Relaxed surfaces of Mn2Ir3Al3 (P4/mmm)

Miller indices refer to the conventional cell with roughly a = 4.1 Å, c = 12.9 Å. A slab's termination, or an adsorbate's site, needn't be the most stable one. Unless it was free, the lattice is the bulk crystal's, which may come from another functional.

A (100) slab (24 Al, 24 Ir and 16 Mn atoms, net moment 0.3 μB), relaxed in r2SCAN with the first 32 atoms held:
64
Lattice="4.1323 0 0 0 12.828 0 0 0 28.9509" pbc="T T F"
Mn 2.066 0 11.315
Al 2.066 3.327 11.361
Ir 0 4.866 11.381
Al 2.066 6.414 11.374
Ir 0 7.962 11.381
Al 2.066 9.501 11.361
Mn 0 1.645 11.453
Mn 0 11.183 11.453
Mn 0 0 13.447
Ir 2.066 1.838 13.414
Ir 2.066 10.991 13.414
Al 0 3.325 13.48
Ir 2.066 4.9 13.453
Al 0 6.414 13.459
Ir 2.066 7.928 13.453
Al 0 9.503 13.48
Mn 2.066 0 15.471
Al 2.066 3.327 15.516
Ir 0 4.866 15.536
Al 2.066 6.414 15.53
Ir 0 7.962 15.536
Al 2.066 9.501 15.516
Mn 0 1.645 15.608
Mn 0 11.183 15.608
Mn 0 0 17.602
Ir 2.066 1.838 17.569
Al 0 3.325 17.635
Ir 2.066 4.9 17.609
Al 0 6.414 17.615
Ir 2.066 7.928 17.609
Al 0 9.503 17.635
Ir 2.066 10.991 17.569
Al 2.066 6.414 6.982
Al 2.066 3.532 7.109
Al 2.066 9.296 7.109
Mn 0 1.784 7.3
Ir 0 4.891 7.267
Ir 0 7.937 7.267
Mn 0 11.044 7.3
Mn 2.066 0 7.386
Ir 2.066 1.895 9.241
Ir 2.066 10.933 9.241
Mn 0 0 9.26
Al 0 3.405 9.31
Ir 2.066 4.922 9.337
Al 0 6.414 9.261
Ir 2.066 7.906 9.337
Al 0 9.423 9.31
Mn 2.066 0 19.6
Al 2.066 3.398 19.681
Ir 0 4.874 19.664
Al 2.066 6.414 19.743
Ir 0 7.954 19.664
Al 2.066 9.43 19.681
Mn 0 1.693 19.808
Mn 0 11.135 19.808
Ir 2.066 1.84 21.55
Ir 2.066 10.988 21.55
Ir 2.066 4.895 21.729
Ir 2.066 7.933 21.729
Mn 0 0 21.885
Al 0 3.395 21.956
Al 0 6.414 21.958
Al 0 9.433 21.956

A (100) slab (24 Al, 24 Ir and 16 Mn atoms, net moment 0.1 μB), relaxed in r2SCAN with the first 32 atoms held:
64
Lattice="4.1323 0 0 0 12.828 0 0 0 28.9813" pbc="T T F"
Mn 0 0 11.349
Ir 2.066 1.838 11.315
Ir 2.066 10.991 11.315
Al 0 3.325 11.382
Ir 2.066 4.9 11.355
Al 0 6.414 11.361
Ir 2.066 7.928 11.355
Al 0 9.503 11.382
Mn 2.066 0 13.373
Al 2.066 3.327 13.418
Ir 0 4.866 13.438
Al 2.066 6.414 13.432
Ir 0 7.962 13.438
Al 2.066 9.501 13.418
Mn 0 1.645 13.51
Mn 0 11.183 13.51
Mn 0 0 15.504
Ir 2.066 1.838 15.471
Al 0 3.325 15.537
Ir 2.066 4.9 15.511
Al 0 6.414 15.517
Ir 2.066 7.928 15.511
Al 0 9.503 15.537
Ir 2.066 10.991 15.471
Mn 2.066 0 17.528
Al 2.066 3.327 17.574
Ir 0 4.866 17.594
Al 2.066 6.414 17.587
Ir 0 7.962 17.594
Al 2.066 9.501 17.574
Mn 0 1.645 17.666
Mn 0 11.183 17.666
Mn 0 0 7.046
Al 0 3.414 7.012
Al 0 6.414 6.981
Al 0 9.414 7.012
Ir 2.066 4.911 7.235
Ir 2.066 7.917 7.235
Ir 2.066 1.875 7.412
Ir 2.066 10.953 7.412
Al 2.066 6.414 9.22
Mn 2.066 0 9.253
Mn 0 1.704 9.256
Al 2.066 3.425 9.272
Ir 0 4.875 9.315
Ir 0 7.953 9.315
Al 2.066 9.403 9.272
Mn 0 11.124 9.256
Ir 2.066 1.891 19.647
Ir 2.066 4.919 19.629
Ir 2.066 7.909 19.629
Ir 2.066 10.937 19.647
Mn 0 0 19.694
Al 0 3.394 19.709
Al 0 6.414 19.719
Al 0 9.434 19.709
Mn 2.066 0 21.507
Ir 0 4.889 21.712
Ir 0 7.939 21.712
Mn 0 1.768 21.815
Al 2.066 3.524 21.821
Al 2.066 9.304 21.821
Mn 0 11.06 21.815
Al 2.066 6.414 21.976

A (001) slab (12 Al, 12 Ir and 8 Mn atoms), relaxed in r2SCAN with the first 16 atoms held:
32
Lattice="4.1323 0 0 0 8.311 0 0 0 25.5035" pbc="T T F"
Al 0 2.101 10.485
Al 2.066 4.138 10.487
Al 0 6.257 10.485
Al 2.066 8.293 10.487
Ir 0 0.002 12.026
Ir 0 4.158 12.026
Ir 2.066 2.075 12.06
Ir 2.066 6.23 12.06
Al 0 2.081 13.574
Al 2.066 4.152 13.574
Al 0 6.236 13.574
Al 2.066 8.307 13.574
Ir 0 0.002 15.122
Ir 2.066 2.075 15.088
Ir 0 4.158 15.122
Ir 2.066 6.23 15.088
Mn 0 2.08 7.259
Mn 2.066 4.093 7.263
Mn 0 6.236 7.259
Mn 2.066 8.248 7.263
Mn 0 0.074 8.819
Mn 0 4.23 8.819
Ir 2.066 2.04 8.966
Ir 2.066 6.196 8.966
Al 0 2.079 16.691
Al 2.066 4.154 16.688
Al 0 6.234 16.691
Al 2.066 8.309 16.688
Ir 2.066 2.076 18.074
Ir 2.066 6.232 18.074
Mn 0 0 18.557
Mn 0 4.156 18.557

A (101) slab (36 Al, 36 Ir and 24 Mn atoms), relaxed in r2SCAN:
96
Lattice="8.311 0 0 0 13.4772 0 0 0 26.1197" pbc="T T F"
Al 6.25 6.166 7.216
Mn 4.132 13.034 7.383
Ir 4.239 7.702 7.697
Ir 8.262 7.713 7.695
Al 2.103 8.893 7.896
Al 4.215 2.644 8.029
Al 8.31 2.624 8.024
Al 6.254 8.995 8.041
Ir 2.197 1.106 8.061
Ir 6.213 1.067 8.072
Ir 6.259 4.051 8.594
Mn 0.1 10.55 8.633
Mn 4.173 10.523 8.623
Ir 2.084 3.918 8.691
Al 0.075 5.434 8.836
Al 4.109 5.428 8.859
Mn 2.08 12.235 9.299
Mn 6.151 12.204 9.303
Mn 0.037 0.327 9.5
Ir 2.085 6.842 9.483
Ir 6.239 6.852 9.616
Mn 4.191 0.441 9.758
Al 4.152 8.311 10.047
Al 8.3 8.316 10.04
Al 2.071 1.962 10.272
Al 6.259 1.953 10.264
Ir 2.057 9.794 10.43
Ir 6.207 9.796 10.501
Ir 8.294 3.355 10.647
Ir 4.183 3.347 10.655
Al 2.09 4.815 11.007
Al 6.233 4.79 11.016
Mn 4.07 11.582 11.126
Mn 8.232 11.618 11.104
Ir 0.002 6.245 11.494
Ir 4.163 6.253 11.513
Ir 6.167 13.34 11.807
Ir 2.044 13.359 11.772
Al 2.095 7.708 11.902
Al 6.249 7.727 11.983
Al 8.283 1.283 12.15
Al 4.14 1.323 12.226
Mn 4.208 9.339 12.503
Mn 0.059 9.354 12.477
Ir 2.068 2.791 12.65
Ir 6.237 2.777 12.667
Mn 2.054 10.944 13.022
Al 4.152 4.202 13.06
Al 8.307 4.208 13.06
Mn 6.21 10.942 13.098
Ir 2.082 5.633 13.453
Ir 6.223 5.618 13.47
Mn 0.052 12.548 13.617
Mn 4.214 12.533 13.643
Al 8.295 7.087 13.894
Al 4.127 7.127 13.971
Al 2.094 0.683 14.137
Al 6.25 0.702 14.219
Ir 2.012 8.546 14.314
Ir 6.2 8.528 14.349
Ir 0.007 2.156 14.608
Ir 4.157 2.165 14.626
Mn 4.077 10.268 15.016
Mn 8.226 10.305 14.994
Al 2.077 3.62 15.105
Al 6.245 3.595 15.113
Ir 0.027 5.063 15.466
Ir 4.138 5.054 15.473
Ir 2.051 12.09 15.618
Ir 6.212 12.093 15.69
Al 6.226 6.447 15.849
Al 2.103 6.456 15.856
Al 4.144 0.094 16.08
Al 8.307 0.098 16.073
Mn 0.035 7.969 16.362
Ir 2.083 1.558 16.504
Ir 6.24 1.568 16.637
Mn 4.192 8.082 16.62
Mn 1.995 9.683 16.817
Mn 6.235 9.652 16.821
Al 4.23 2.975 17.285
Al 8.264 2.982 17.261
Ir 6.239 4.491 17.429
Ir 2.103 4.358 17.527
Mn 4.255 11.337 17.487
Mn 0.017 11.363 17.497
Ir 2.057 7.342 18.049
Al 0.059 5.766 18.091
Al 4.154 5.785 18.096
Ir 6.351 7.303 18.06
Al 2.098 12.892 18.079
Al 6.257 12.993 18.224
Ir 0.083 0.707 18.423
Ir 4.106 0.696 18.425
Mn 8.286 8.852 18.738
Al 2.094 2.244 18.904

A (104) slab (36 Al, 36 Ir and 24 Mn atoms, net moment 1.3 μB), relaxed in r2SCAN with the first 32 atoms held:
96
Lattice="4.1323 0 0 0 20.9964 0 0 0 28.5217" pbc="T T F"
Al 0 13.564 12.238
Mn 0 8.217 12.311
Mn 0 10.933 12.33
Ir 0 16.134 12.274
Al 0 18.725 12.318
Ir 0 0.319 12.362
Al 0 2.922 12.424
Mn 0 5.634 12.394
Ir 2.066 12.603 13.375
Mn 2.066 9.819 13.548
Al 2.066 15.177 13.48
Ir 2.066 17.795 13.513
Al 2.066 20.364 13.584
Ir 2.066 1.939 13.655
Al 2.066 4.533 13.67
Ir 2.066 7.068 13.745
Mn 0 11.507 14.85
Al 0 16.854 14.777
Ir 0 19.423 14.813
Al 0 1.018 14.857
Ir 0 3.608 14.901
Mn 0 8.923 14.933
Mn 0 14.223 14.868
Al 0 6.212 14.963
Ir 2.066 15.893 15.913
Al 2.066 18.467 16.019
Ir 2.066 0.088 16.052
Al 2.066 2.658 16.122
Mn 2.066 13.109 16.086
Ir 2.066 5.228 16.194
Al 2.066 7.823 16.209
Ir 2.066 10.358 16.284
Al 0 7.091 7.248
Mn 0 1.635 7.328
Mn 0 4.508 7.28
Al 0 12.152 7.283
Al 0 17.253 7.336
Mn 0 20.046 7.334
Ir 0 9.557 7.394
Ir 0 14.711 7.451
Ir 2.066 5.987 8.341
Al 2.066 8.612 8.298
Mn 2.066 3.23 8.412
Ir 2.066 11.233 8.435
Al 2.066 13.755 8.374
Ir 2.066 0.48 8.647
Ir 2.066 16.393 8.551
Al 2.066 18.895 8.589
Al 0 10.277 9.729
Mn 0 4.947 9.79
Mn 0 7.674 9.805
Ir 0 12.822 9.792
Al 0 15.413 9.784
Ir 0 18.048 9.838
Mn 0 2.37 9.876
Al 0 20.625 9.903
Ir 2.066 9.251 10.885
Al 2.066 11.863 10.899
Mn 2.066 6.518 10.979
Ir 2.066 14.474 10.988
Al 2.066 17.042 11.006
Al 2.066 1.235 11.118
Ir 2.066 19.643 11.116
Ir 2.066 3.786 11.206
Ir 0 1.723 17.349
Al 0 20.159 17.345
Al 0 4.331 17.444
Ir 0 6.919 17.431
Mn 0 14.793 17.369
Mn 0 17.509 17.395
Mn 0 12.237 17.47
Al 0 9.504 17.551
Al 2.066 0.771 18.519
Mn 2.066 16.349 18.502
Ir 2.066 19.162 18.463
Ir 2.066 3.377 18.571
Al 2.066 5.966 18.658
Ir 2.066 8.545 18.69
Al 2.066 11.113 18.744
Ir 2.066 13.666 18.759
Al 0 2.473 19.932
Ir 0 4.985 19.919
Al 0 7.613 20.036
Ir 0 10.178 20.002
Mn 0 15.468 19.999
Mn 0 18.092 19.957
Al 0 12.745 20.142
Mn 0 20.832 20.068
Ir 2.066 1.367 20.835
Ir 2.066 16.784 20.907
Ir 2.066 6.687 20.986
Al 2.066 4.064 21.057
Ir 2.066 11.802 21.101
Al 2.066 9.242 21.199
Mn 2.066 19.537 21.207
Al 2.066 14.313 21.307
